Relaxed structures: P63/mmc Zr2InN(0001) on Pm-3m KTaO3(110)

10 cells of Zr2InN(0001) on 4 of KTaO3(110), with [1-100] along [1-10]; the film is strained by −1.0% and −3.0% in the plane and +1.4% along its normal. The learned potential PET-MAD placed the film on the substrate, for up to three pairs of terminations. DFT then relaxed up to 6 Å on each side of the interface, with the rest of the substrate held and the rest of the film rigid, and the same atoms of each slab alone.

The interface (20 In, 28 K, 20 N, 84 O, 28 Ta and 40 Zr atoms), relaxed in r2SCAN+rVV10:
220
Lattice="0 5.6315 0 -15.9281 0 0 0 0 48" pbc="T T F"
O -13.935 3.974 7.184
O -9.953 3.974 7.184
O -5.971 3.974 7.184
O -1.989 3.974 7.184
K -11.948 5.551 7.95
K -7.966 5.551 7.95
K -3.984 5.551 7.95
K -0.002 5.551 7.95
O -11.946 2.581 8.539
O -7.964 2.581 8.539
O -3.982 2.581 8.539
O 0 2.581 8.539
Ta -13.945 2.902 8.619
Ta -9.963 2.902 8.619
Ta -5.981 2.902 8.619
Ta -1.999 2.902 8.619
O -13.936 1.135 9.734
O -9.954 1.135 9.734
O -5.972 1.135 9.734
O -1.99 1.135 9.734
O -13.941 4.091 10.021
O -9.959 4.091 10.021
O -5.976 4.091 10.021
O -1.994 4.091 10.021
Ta -13.938 0.048 11.307
Ta -9.956 0.048 11.307
Ta -5.974 0.048 11.307
Ta -1.992 0.048 11.307
O -11.947 5.622 11.345
O -7.964 5.622 11.345
O -3.982 5.622 11.345
O 0 5.622 11.345
K -11.948 2.818 11.361
K -7.966 2.818 11.361
K -3.984 2.818 11.361
K -0.002 2.818 11.361
O -13.937 1.408 12.722
O -9.955 1.408 12.722
O -5.973 1.408 12.722
O -1.991 1.408 12.722
O -13.937 4.224 12.722
O -9.955 4.224 12.722
O -5.973 4.224 12.722
O -1.991 4.224 12.722
K -11.946 0 14.13
K -7.964 0 14.13
K -3.982 0 14.13
K 0 0 14.13
Ta -13.937 2.816 14.13
O -11.946 2.816 14.13
Ta -9.955 2.816 14.13
O -7.964 2.816 14.13
Ta -5.973 2.816 14.13
O -3.982 2.816 14.13
Ta -1.991 2.816 14.13
O 0 2.816 14.13
O -13.937 1.408 15.538
O -9.955 1.408 15.538
O -5.973 1.408 15.538
O -1.991 1.408 15.538
O -13.937 4.224 15.538
O -9.955 4.224 15.538
O -5.973 4.224 15.538
O -1.991 4.224 15.538
Ta -13.937 0 16.946
O -11.946 0 16.946
Ta -9.955 0 16.946
O -7.964 0 16.946
Ta -5.973 0 16.946
O -3.982 0 16.946
Ta -1.991 0 16.946
O 0 0 16.946
K -11.946 2.816 16.946
K -7.964 2.816 16.946
K -3.982 2.816 16.946
K 0 2.816 16.946
O -13.937 1.408 18.354
O -9.955 1.408 18.354
O -5.973 1.408 18.354
O -1.991 1.408 18.354
O -13.937 4.224 18.354
O -9.955 4.224 18.354
O -5.973 4.224 18.354
O -1.991 4.224 18.354
K -11.946 0 19.761
K -7.964 0 19.761
K -3.982 0 19.761
K 0 0 19.761
Ta -13.937 2.816 19.761
O -11.946 2.816 19.761
Ta -9.955 2.816 19.761
O -7.964 2.816 19.761
Ta -5.973 2.816 19.761
O -3.982 2.816 19.761
Ta -1.991 2.816 19.761
O 0 2.816 19.761
O -13.936 1.45 21.235
O -1.99 1.434 21.216
O -5.973 1.45 21.234
O -13.92 4.238 21.209
O -5.989 4.238 21.21
O -1.991 4.219 21.187
O -9.954 4.271 21.222
O -9.955 1.479 21.253
K -15.914 2.811 22.549
K -3.995 2.811 22.549
Ta -13.934 5.622 22.549
Ta -5.973 5.623 22.548
Ta -1.989 5.608 22.511
Ta -9.954 0.008 22.575
O -3.98 0.009 22.582
O -0.001 0.008 22.583
O -11.945 0.052 22.635
O -7.963 0.054 22.635
K -11.929 2.84 22.596
K -7.981 2.841 22.596
O -1.99 4.215 24.015
O -1.989 1.339 24.058
O -13.946 1.405 24.117
O -5.962 1.409 24.116
O -13.957 4.282 24.072
O -5.948 4.286 24.074
O -9.953 4.359 24.105
O -9.957 1.513 24.217
K -3.943 5.583 25.244
K -0.039 5.58 25.244
K -11.957 0.048 25.283
K -7.958 0.049 25.284
Ta -1.994 2.762 25.292
Ta -13.972 2.821 25.369
Ta -5.945 2.823 25.368
O -3.93 2.747 25.531
O -0.048 2.747 25.528
Ta -9.96 2.933 25.468
O -12.005 3.01 25.64
O -7.903 3.007 25.635
O -1.983 4.125 26.899
O -14.405 4.163 26.943
O -5.5 4.165 26.941
O -9.95 4.618 26.961
Zr -3.64 2.954 28.001
Zr -0.321 2.951 27.992
Zr -1.982 0.232 28.242
Zr -13.055 2.95 28.229
Zr -6.831 2.95 28.238
Zr -14.592 0.194 28.277
Zr -5.298 0.19 28.277
Zr -11.405 0.169 28.362
Zr -8.479 0.168 28.364
Zr -9.941 3.035 28.438
N -1.98 2.145 29.371
N -3.6 4.83 29.371
N -0.36 4.828 29.367
N -14.692 2.117 29.487
N -5.197 2.115 29.49
N -13.094 4.876 29.563
N -6.792 4.877 29.568
N -11.521 2.018 29.653
N -8.366 2.017 29.655
N -9.944 4.922 29.748
Zr -3.552 1.152 30.738
Zr -0.407 1.153 30.736
Zr -1.979 3.951 30.704
Zr -13.154 1.131 30.825
Zr -6.733 1.13 30.827
Zr -14.751 3.947 30.757
Zr -5.135 3.948 30.76
Zr -9.944 1.126 30.921
Zr -11.569 3.924 30.87
Zr -8.32 3.923 30.872
In -14.721 0.18 33.308
In -11.536 0.18 33.308
In -8.35 0.18 33.308
In -5.165 0.18 33.308
In -1.979 0.18 33.308
In -13.129 2.996 33.308
In -9.943 2.996 33.308
In -6.757 2.996 33.308
In -3.572 2.996 33.308
In -0.386 2.996 33.308
Zr -13.128 1.13 35.802
Zr -9.943 1.13 35.802
Zr -6.757 1.13 35.802
Zr -3.572 1.13 35.802
Zr -0.386 1.13 35.802
Zr -14.721 3.946 35.802
Zr -11.536 3.946 35.802
Zr -8.35 3.946 35.802
Zr -5.164 3.946 35.802
Zr -1.979 3.946 35.802
N -14.721 2.068 37.095
N -11.536 2.068 37.095
N -8.35 2.068 37.095
N -5.164 2.068 37.095
N -1.979 2.068 37.095
N -13.129 4.884 37.095
N -9.943 4.884 37.095
N -6.757 4.884 37.095
N -3.572 4.884 37.095
N -0.386 4.884 37.095
Zr -14.723 0.194 38.349
Zr -11.537 0.194 38.349
Zr -8.352 0.194 38.349
Zr -5.166 0.194 38.349
Zr -1.981 0.194 38.349
Zr -13.13 3.01 38.349
Zr -9.945 3.01 38.349
Zr -6.759 3.01 38.349
Zr -3.573 3.01 38.349
Zr -0.388 3.01 38.349
In -13.134 1.13 40.878
In -9.948 1.13 40.878
In -6.763 1.13 40.878
In -3.577 1.13 40.878
In -0.391 1.13 40.878
In -14.727 3.946 40.878
In -11.541 3.946 40.878
In -8.355 3.946 40.878
In -5.17 3.946 40.878
In -1.984 3.946 40.878

The strained slab of P63/mmc Zr2InN(0001) alone (20 In, 20 N and 40 Zr atoms), relaxed in r2SCAN+rVV10:
80
Lattice="0 5.6315 0 -15.9281 0 0 0 0 25.6" pbc="T T F"
Zr -14.719 0.301 6.504
Zr -11.533 0.301 6.504
Zr -8.348 0.301 6.504
Zr -5.162 0.301 6.503
Zr -1.976 0.301 6.504
Zr -13.126 3.117 6.504
Zr -9.94 3.117 6.504
Zr -6.755 3.117 6.504
Zr -3.569 3.117 6.503
Zr -0.383 3.117 6.503
N -14.719 2.181 7.777
N -11.533 2.181 7.777
N -8.348 2.181 7.777
N -5.162 2.181 7.777
N -1.976 2.181 7.777
N -13.126 4.996 7.777
N -9.94 4.996 7.777
N -6.755 4.996 7.777
N -3.569 4.996 7.777
N -0.383 4.996 7.777
Zr -13.126 1.242 9.027
Zr -9.94 1.242 9.027
Zr -6.755 1.242 9.027
Zr -3.569 1.242 9.027
Zr -0.384 1.242 9.027
Zr -14.719 4.058 9.027
Zr -11.533 4.058 9.027
Zr -8.348 4.058 9.027
Zr -5.162 4.058 9.027
Zr -1.976 4.058 9.027
In -14.719 0.29 11.528
In -11.533 0.29 11.528
In -8.348 0.29 11.528
In -5.162 0.29 11.528
In -1.977 0.29 11.528
In -13.126 3.106 11.528
In -9.941 3.106 11.528
In -6.755 3.106 11.528
In -3.569 3.106 11.528
In -0.384 3.106 11.528
Zr -13.126 1.24 14.022
Zr -9.94 1.24 14.022
Zr -6.755 1.24 14.022
Zr -3.569 1.24 14.022
Zr -0.384 1.24 14.022
Zr -14.719 4.056 14.022
Zr -11.533 4.056 14.022
Zr -8.348 4.056 14.022
Zr -5.162 4.056 14.022
Zr -1.976 4.056 14.022
N -14.719 2.178 15.315
N -11.533 2.178 15.315
N -8.348 2.178 15.315
N -5.162 2.178 15.315
N -1.976 2.178 15.315
N -13.126 4.994 15.315
N -9.941 4.994 15.315
N -6.755 4.994 15.315
N -3.569 4.994 15.315
N -0.384 4.994 15.315
Zr -14.721 0.304 16.569
Zr -11.535 0.304 16.569
Zr -8.349 0.304 16.569
Zr -5.164 0.304 16.569
Zr -1.978 0.304 16.569
Zr -13.128 3.12 16.569
Zr -9.942 3.12 16.569
Zr -6.757 3.12 16.569
Zr -3.571 3.12 16.569
Zr -0.385 3.12 16.569
In -13.131 1.24 19.098
In -9.946 1.24 19.098
In -6.76 1.24 19.098
In -3.575 1.24 19.098
In -0.389 1.24 19.098
In -14.724 4.056 19.098
In -11.539 4.056 19.098
In -8.353 4.056 19.098
In -5.167 4.056 19.098
In -1.982 4.056 19.098
